Relaxed structures: F-43m InP(100) on Pca21 PtGeSe(010)

2 cells of InP(100) on 1 of PtGeSe(010), with [001] along [001]; the film is strained by +2.6% and +2.1% in the plane and −2.9% along its normal. The learned potential PET-MAD placed the film on the substrate, for up to three pairs of terminations. DFT then relaxed up to 6 Å on each side of the interface, with the rest of the substrate held and the rest of the film rigid, and the same atoms of each slab alone.

The interface (16 Ge, 16 In, 16 P, 16 Pt and 16 Se atoms), relaxed in r2SCAN+rVV10:
80
Lattice="6.0099 0 0 0 6.0374 0 0 0 60.48" pbc="T T F"
Se 0.707 3.715 7.725
Se 3.711 5.343 7.727
Pt 2.983 3.028 8.604
Pt 5.991 6.031 8.602
Ge 2.283 0.704 9.139
Ge 5.288 2.317 9.138
Ge 2.249 3.743 10.784
Ge 5.253 5.313 10.78
Pt 6.002 3.059 11.437
Pt 2.996 5.999 11.437
Se 0.676 0.713 12.181
Se 3.685 2.306 12.183
Se 0.693 3.721 13.859
Se 3.698 5.335 13.859
Pt 0.022 0.053 14.61
Pt 3.027 2.965 14.61
Ge 2.297 0.715 15.311
Ge 5.302 2.304 15.311
Ge 2.297 3.734 16.836
Ge 5.302 5.322 16.836
Pt 0.022 3.072 17.537
Pt 3.027 5.984 17.537
Se 0.693 0.702 18.289
Se 3.698 2.316 18.289
Se 0.693 3.721 19.951
Se 3.698 5.335 19.951
Pt 0.022 0.053 20.703
Pt 3.027 2.965 20.703
Ge 2.297 0.715 21.404
Ge 5.302 2.304 21.404
Ge 2.297 3.734 22.929
Ge 5.302 5.322 22.929
Pt 0.022 3.072 23.63
Pt 3.027 5.984 23.63
Se 0.693 0.702 24.381
Se 3.698 2.316 24.381
Se 0.689 3.725 26.043
Se 3.7 5.338 26.052
Pt 0.015 0.044 26.808
Pt 3.027 2.98 26.78
Ge 2.275 0.727 27.48
Ge 5.3 2.307 27.505
Ge 2.287 3.759 28.985
Ge 5.32 5.323 29.072
Pt 3.041 0.024 29.719
Pt 0.018 3.043 29.752
Se 3.695 2.44 30.447
Se 0.719 0.654 30.489
In 2.308 4.56 32.021
P 0.435 3.094 32.366
P 3.923 0.273 32.462
In 2.056 1.551 33.777
In 5.117 4.588 33.958
P 0.605 0.094 35.334
P 3.548 3.062 35.309
In 5.088 1.584 36.756
In 2.083 4.602 36.756
P 3.586 0.074 38.185
P 0.581 3.093 38.185
In 2.083 1.584 39.615
In 5.088 4.602 39.615
P 0.581 0.074 41.044
P 3.586 3.093 41.044
In 5.088 1.584 42.474
In 2.083 4.602 42.474
P 3.586 0.074 43.903
P 0.581 3.093 43.903
In 2.083 1.584 45.333
In 5.088 4.602 45.333
P 0.581 0.074 46.762
P 3.586 3.093 46.762
In 5.088 1.584 48.192
In 2.083 4.602 48.192
P 3.591 0.078 49.616
P 0.578 3.09 49.613
In 2.082 1.585 51.06
In 5.093 4.602 51.063
P 3.406 3.275 52.576
P 0.768 5.928 52.577
In 5.083 1.574 52.748

The strained slab of F-43m InP(100) alone (16 In and 16 P atoms), relaxed in r2SCAN+rVV10:
32
Lattice="6.0099 0 0 0 6.0374 0 0 0 33.6" pbc="T T F"
In 2.103 4.616 6.471
P 3.784 0.265 6.676
P 0.42 2.93 6.674
In 2.099 1.596 8.201
In 5.106 4.614 8.206
P 0.6 0.084 9.655
P 3.601 3.104 9.654
In 5.104 1.592 11.083
In 2.099 4.611 11.083
P 3.601 0.083 12.512
P 0.596 3.102 12.512
In 2.099 1.592 13.942
In 5.104 4.611 13.942
P 0.596 0.083 15.371
P 3.601 3.102 15.371
In 5.104 1.592 16.801
In 2.099 4.611 16.801
P 3.601 0.083 18.23
P 0.596 3.102 18.23
In 2.099 1.592 19.66
In 5.104 4.611 19.66
P 0.596 0.083 21.089
P 3.601 3.102 21.089
In 5.104 1.592 22.519
In 2.099 4.611 22.519
P 3.606 0.086 23.943
P 0.594 3.098 23.94
In 2.097 1.593 25.387
In 5.108 4.61 25.39
P 3.422 3.284 26.903
P 0.784 5.937 26.904
In 5.099 1.583 27.075

The interface (16 Ge, 16 In, 16 P, 16 Pt and 16 Se atoms), relaxed in r2SCAN+rVV10:
80
Lattice="6.0099 0 0 0 6.0374 0 0 0 60.48" pbc="T T F"
Se 0.707 3.715 6.84
Se 3.711 5.343 6.842
Pt 2.983 3.028 7.719
Pt 5.991 6.031 7.717
Ge 2.283 0.704 8.254
Ge 5.288 2.317 8.253
Ge 2.249 3.743 9.898
Ge 5.253 5.313 9.895
Pt 6.002 3.059 10.551
Pt 2.996 5.999 10.552
Se 0.676 0.713 11.296
Se 3.685 2.306 11.297
Se 0.693 3.721 12.973
Se 3.698 5.335 12.973
Pt 0.022 0.053 13.725
Pt 3.027 2.965 13.725
Ge 2.297 0.715 14.426
Ge 5.302 2.304 14.426
Ge 2.297 3.734 15.951
Ge 5.302 5.322 15.951
Pt 0.022 3.072 16.652
Pt 3.027 5.984 16.652
Se 0.693 0.702 17.403
Se 3.698 2.316 17.403
Se 0.693 3.721 19.066
Se 3.698 5.335 19.066
Pt 0.022 0.053 19.817
Pt 3.027 2.965 19.817
Ge 2.297 0.715 20.519
Ge 5.302 2.304 20.519
Ge 2.297 3.734 22.043
Ge 5.302 5.322 22.043
Pt 0.022 3.072 22.744
Pt 3.027 5.984 22.744
Se 0.693 0.702 23.496
Se 3.698 2.316 23.496
Se 0.699 3.736 25.131
Se 3.7 5.34 25.161
Pt 0.018 0.063 25.908
Pt 3.025 2.973 25.905
Ge 5.312 2.311 26.545
Ge 2.3 0.72 26.619
Ge 2.265 3.781 28.131
Ge 5.277 5.348 28.158
Pt 0.012 3.09 28.745
Pt 3.009 5.965 28.906
Se 0.736 0.744 29.62
Se 3.735 2.283 29.577
P 5.218 3.463 30.945
In 3.339 5.111 31.521
In 0.382 1.674 32.237
P 2.109 3.29 33.2
P 4.894 0.079 33.42
In 0.539 4.661 34.741
In 3.494 1.756 34.753
P 2.001 0.203 36.184
P 5.005 3.222 36.184
In 0.498 1.712 37.614
In 3.503 4.731 37.614
P 5.005 0.203 39.043
P 2.001 3.222 39.043
In 3.503 1.712 40.473
In 0.498 4.731 40.473
P 2.001 0.203 41.903
P 5.005 3.222 41.903
In 0.498 1.712 43.332
In 3.503 4.731 43.332
P 5.005 0.203 44.762
P 2.001 3.222 44.762
In 3.503 1.712 46.191
In 0.498 4.731 46.191
P 2.001 0.203 47.621
P 5.005 3.222 47.621
In 0.481 1.734 49.048
In 3.522 4.712 49.044
P 5.006 0.202 50.499
P 2.002 3.226 50.505
In 3.147 1.354 51.843
In 0.862 5.096 51.853
P 1.984 0.237 53.661

The strained slab of F-43m InP(100) alone (16 In and 16 P atoms), relaxed in r2SCAN+rVV10:
32
Lattice="6.0099 0 0 0 6.0374 0 0 0 38.4" pbc="T T F"
P 4.779 3.069 7.447
In 0.138 2.149 9.221
In 3.867 4.44 9.223
P 5.01 0.252 10.588
P 1.978 3.297 10.593
In 3.457 1.737 12.03
In 0.478 4.783 12.056
P 1.97 0.241 13.477
P 4.975 3.259 13.477
In 0.468 1.75 14.906
In 3.473 4.769 14.906
P 4.975 0.241 16.336
P 1.97 3.259 16.336
In 3.473 1.75 17.766
In 0.468 4.769 17.766
P 1.97 0.241 19.195
P 4.975 3.259 19.195
In 0.468 1.75 20.625
In 3.473 4.769 20.625
P 4.975 0.241 22.054
P 1.97 3.259 22.054
In 3.473 1.75 23.484
In 0.468 4.769 23.484
P 1.97 0.241 24.913
P 4.975 3.259 24.913
In 0.451 1.771 26.341
In 3.492 4.749 26.337
P 4.976 0.239 27.792
P 1.971 3.264 27.797
In 3.117 1.392 29.136
In 0.832 5.134 29.146
P 1.954 0.275 30.953
